Relaxed structures: Pd2Sn with Ni on 2 of 16 Pd sites and Al on 4 of 8 Sn sites

The cell and atoms relaxed within their starting symmetry. The learned potential PET-MAD chose the sites of any additives.

The crystal (Al4Ni2Pd14Sn4), relaxed in r2SCAN:
{"group": "Cm", "cell": {"a": 11.095, "b": 8.213, "c": 9.676, "beta": 124.1}, "sites": [["Al", "2a", 0.2742, 0, 0.607], ["Al", "2a", 0.2797, 0.5, 0.6061], ["Al", "4b", 0.471, 0.2485, 0.3959], ["Ni", "2a", 0.2743, 0, 0.2255], ["Ni", "2a", 0.4132, 0.5, 0.9185], ["Pd", "2a", 0.0451, 0.5, 0.3005], ["Pd", "2a", 0.0478, 0, 0.2969], ["Pd", "2a", 0.2578, 0.5, 0.2154], ["Pd", "2a", 0.4305, 0, 0.9341], ["Pd", "2a", 0.4779, 0, 0.5559], ["Pd", "2a", 0.4863, 0.5, 0.5565], ["Pd", "4b", 0.2011, 0.2534, 0.7011], ["Pd", "4b", 0.2617, 0.2488, 0.4387], ["Pd", "4b", 0.3338, 0.248, 0.0787], ["Pd", "4b", 0.4824, 0.2564, 0.7798], ["Sn", "2a", 0.1713, 0.5, 0.8861], ["Sn", "2a", 0.1722, 0, 0.8906], ["Sn", "4b", 0.0849, 0.2325, 0.1093]]}
